Relaxed point defects in MgZr4N3C2 (Immm)

Each is one defect in a periodic cell, named by the atoms that it adds and removes. Nearby atoms may have rearranged, and its site needn't be the most stable one. Unless it was free, the lattice is the bulk crystal's, which may come from another functional.

Cu in place of one Mg atom (C12CuMg5N18Zr24), relaxed in r2SCAN:
60
Lattice="-3.2631 0 9.1892 -4.8946 8.1542 2.2973 -4.8946 -8.1542 -2.2973" pbc="T T T"
C -4.901 -4.945 -0.008
Zr -6.533 -3.234 -0.002
Zr -3.275 -3.242 -0.002
N -8.111 -1.661 -0.008
N -1.7 -1.689 -0.007
N -4.901 -1.621 -0.004
Cu -9.335 0.001 0.263
N -6.527 -6.519 2.293
Zr -4.905 -4.928 2.299
C -6.527 -3.233 2.299
C -3.269 -3.227 2.297
Zr -8.16 -1.595 2.305
Zr -4.896 -1.6 2.296
N -6.526 0.001 2.292
N -3.259 0.001 2.279
Zr -8.16 1.59 2.3
Zr -4.896 1.607 2.296
Zr -1.628 1.585 2.261
C -6.528 3.228 2.298
C -3.27 3.231 2.297
Zr -4.906 4.946 2.297
N -9.796 0 2.382
Zr -6.546 -6.573 4.605
C -8.163 -4.935 4.597
Zr -9.8 -3.23 4.595
Zr -6.526 -3.233 4.598
N -8.155 -1.622 4.6
N -4.904 -1.624 4.577
Mg -9.796 0.001 4.603
Mg -6.519 0.002 4.596
Mg -3.264 0.004 4.577
N -8.155 1.624 4.6
N -4.902 1.631 4.578
Zr -6.527 3.233 4.596
Zr -3.264 3.228 4.59
C -4.896 4.936 4.59
Zr -6.52 6.568 4.562
N -3.278 0.004 6.766
Zr -8.171 -4.939 6.888
C -9.794 -3.22 6.887
C -6.535 -3.225 6.887
Zr -11.441 -1.571 6.901
Zr -8.16 -1.602 6.89
Zr -4.887 -1.572 6.917
N -9.797 0.004 6.898
N -6.524 0.004 6.901
Zr -8.159 1.605 6.893
Zr -4.885 1.586 6.916
C -9.792 3.231 6.889
C -6.533 3.236 6.887
Zr -8.161 4.934 6.885
N -6.527 6.524 6.886
Mg -9.745 0.002 9.186
Mg -6.504 0.003 9.185
N -8.163 1.626 9.185
N -11.375 1.665 9.18
N -4.965 1.694 9.181
Zr -9.795 3.242 9.189
Zr -6.539 3.251 9.188
C -8.168 4.952 9.193

Cu in place of one Zr atom (C12CuMg6N18Zr23), relaxed in r2SCAN:
60
Lattice="-3.2631 0 9.1892 -4.8946 8.1542 2.2973 -4.8946 -8.1542 -2.2973" pbc="T T T"
C -4.891 -4.914 -0.001
Zr -6.495 -3.183 -0.024
Zr -3.293 -3.194 -0.015
N -8.141 -1.624 -0.033
N -1.649 -1.616 -0.008
N -4.893 -1.645 0.148
N -6.532 -6.496 2.29
Zr -8.152 -4.895 2.289
Zr -4.899 -4.914 2.314
C -6.523 -3.231 2.296
C -3.254 -3.226 2.311
Zr -8.161 -1.574 2.289
Zr -4.891 -1.579 2.304
N -9.794 0.013 2.274
N -6.525 0.019 2.297
N -3.26 0.013 2.323
Zr -8.154 1.6 2.292
Zr -4.897 1.6 2.3
Zr -1.633 1.601 2.299
C -6.521 3.228 2.302
C -3.273 3.232 2.298
Zr -4.895 4.928 2.281
N -8.157 -1.636 4.435
Zr -6.524 -6.54 4.59
C -8.16 -4.881 4.6
Zr -9.758 -3.178 4.613
Zr -6.558 -3.171 4.62
N -4.912 -1.615 4.623
Mg -9.749 -0.017 4.635
Mg -6.566 -0.018 4.637
Mg -3.263 0.015 4.611
N -8.161 1.611 4.593
N -4.885 1.655 4.592
Zr -6.527 3.244 4.604
C -4.907 4.938 4.581
Zr -6.527 6.566 4.598
Zr -8.159 -4.92 6.889
C -9.853 -3.283 6.892
C -6.461 -3.283 6.894
Cu -8.157 -2.162 6.937
Zr -11.375 -1.57 6.882
Zr -4.94 -1.573 6.898
N -3.263 0.015 6.888
N -9.887 0.106 6.888
N -6.43 0.106 6.89
Zr -8.157 1.473 6.9
Zr -4.897 1.612 6.882
C -9.777 3.232 6.888
C -6.536 3.233 6.886
Zr -8.158 4.908 6.905
N -6.509 6.546 6.899
Mg -9.755 -0.017 9.145
Mg -6.558 -0.018 9.147
Mg -3.267 0.019 9.171
N -11.43 1.637 9.197
N -8.156 1.597 9.182
N -4.887 1.637 9.196
Zr -9.804 3.245 9.181
Zr -6.51 3.243 9.181
C -8.159 4.944 9.186

Cu in place of one C atom (C11CuMg6N18Zr24), relaxed in r2SCAN:
60
Lattice="-3.2631 0 9.1892 -4.8946 8.1542 2.2973 -4.8946 -8.1542 -2.2973" pbc="T T T"
Cu -4.891 -4.867 0.002
Zr -6.639 -3.082 0.008
Zr -3.143 -3.081 -0.007
N -8.163 -1.595 0.002
N -4.89 -1.581 0.002
N -1.618 -1.593 0
Mg -9.789 0.003 0.014
N -6.519 -6.555 2.301
Zr -8.143 -4.904 2.292
C -6.522 -3.224 2.298
C -3.259 -3.227 2.308
Zr -8.173 -1.616 2.346
Zr -4.893 -1.613 2.307
N -9.786 -0.013 2.307
N -6.522 -0.009 2.307
N -3.259 -0.008 2.305
Zr -8.037 1.478 2.296
Zr -1.742 1.476 2.303
Zr -4.89 1.62 2.303
C -6.524 3.235 2.305
C -3.256 3.234 2.292
Zr -4.89 4.903 2.296
Zr -4.889 -4.935 2.446
Zr -6.523 -6.59 4.593
C -8.155 -4.926 4.58
Zr -9.792 -3.244 4.595
Zr -6.522 -3.223 4.598
N -8.16 -1.612 4.598
N -4.884 -1.604 4.596
Mg -9.776 0.016 4.592
Mg -6.517 0.001 4.617
Mg -3.274 -0.001 4.61
N -8.158 1.607 4.601
N -4.892 1.608 4.596
Zr -6.535 3.246 4.587
C -4.892 4.912 4.599
Zr -6.5 6.534 4.643
Zr -8.155 -4.938 6.748
C -9.788 -3.22 6.884
C -6.52 -3.216 6.894
Zr -8.154 -1.608 6.88
Zr -4.881 -1.589 6.853
N -9.787 0.002 6.893
N -6.522 0.005 6.883
N -3.258 0.002 6.88
Zr -8.14 1.584 6.921
Zr -4.904 1.587 6.859
C -9.784 3.229 6.911
C -6.523 3.222 6.894
Zr -8.148 4.915 6.899
N -6.523 6.541 6.895
Zr -6.531 6.558 9.146
Mg -9.765 0.022 9.165
Mg -6.535 0.025 9.168
N -11.418 1.6 9.19
N -8.152 1.615 9.188
N -4.888 1.607 9.186
Zr -6.511 3.248 9.201
Zr -9.795 3.254 9.198
C -8.152 4.924 9.188

Cu in place of one N atom (C12CuMg6N17Zr24), relaxed in r2SCAN:
60
Lattice="-3.2631 0 9.1892 -4.8946 8.1542 2.2973 -4.8946 -8.1542 -2.2973" pbc="T T T"
Zr -6.51 -6.558 0.024
C -4.895 -4.933 0.008
Zr -6.603 -3.333 0.003
Zr -3.186 -3.333 0.001
N -8.171 -1.606 -0.004
N -1.619 -1.606 0.004
Cu -4.895 -1.297 0
N -6.528 -6.553 2.298
Zr -4.89 -4.902 2.304
C -6.524 -3.232 2.295
C -3.263 -3.233 2.309
Zr -8.151 -1.611 2.282
N -9.79 -0.006 2.306
N -6.528 -0.013 2.318
N -3.261 -0.013 2.32
Zr -8.176 1.593 2.339
Zr -4.892 1.581 2.274
C -6.532 3.221 2.297
C -3.257 3.222 2.293
Zr -4.896 4.9 2.298
Mg -4.894 8.154 2.297
Zr -4.895 -1.584 2.534
Zr -6.536 -6.558 4.565
C -8.161 -4.939 4.585
Zr -6.527 -3.307 4.592
N -8.16 -1.625 4.565
N -4.891 -1.621 4.624
Mg -9.822 0.012 4.568
Mg -6.525 0.047 4.596
Mg -3.23 0.008 4.621
N -8.157 1.596 4.593
N -4.894 1.602 4.589
Zr -6.521 3.225 4.606
Zr -3.273 3.227 4.598
C -4.897 4.916 4.587
Zr -6.533 6.547 4.599
Zr -8.157 -1.593 6.657
Zr -8.157 -4.913 6.893
C -9.792 -3.23 6.882
C -6.524 -3.231 6.894
Zr -11.416 -1.61 6.889
Zr -4.901 -1.611 6.908
N -9.793 -0.01 6.87
N -6.522 -0.011 6.868
N -3.262 -0.006 6.885
Zr -8.162 1.581 6.906
Zr -4.879 1.599 6.864
C -9.785 3.208 6.897
C -6.526 3.21 6.892
Zr -8.136 4.876 6.912
Zr -4.915 4.881 6.869
N -6.527 6.53 6.892
Mg -10.055 0.137 9.191
Mg -6.263 0.137 9.19
N -11.458 1.628 9.187
N -8.156 1.575 9.193
N -4.859 1.626 9.192
Zr -9.792 3.237 9.179
Zr -6.524 3.24 9.178
C -8.157 4.917 9.193
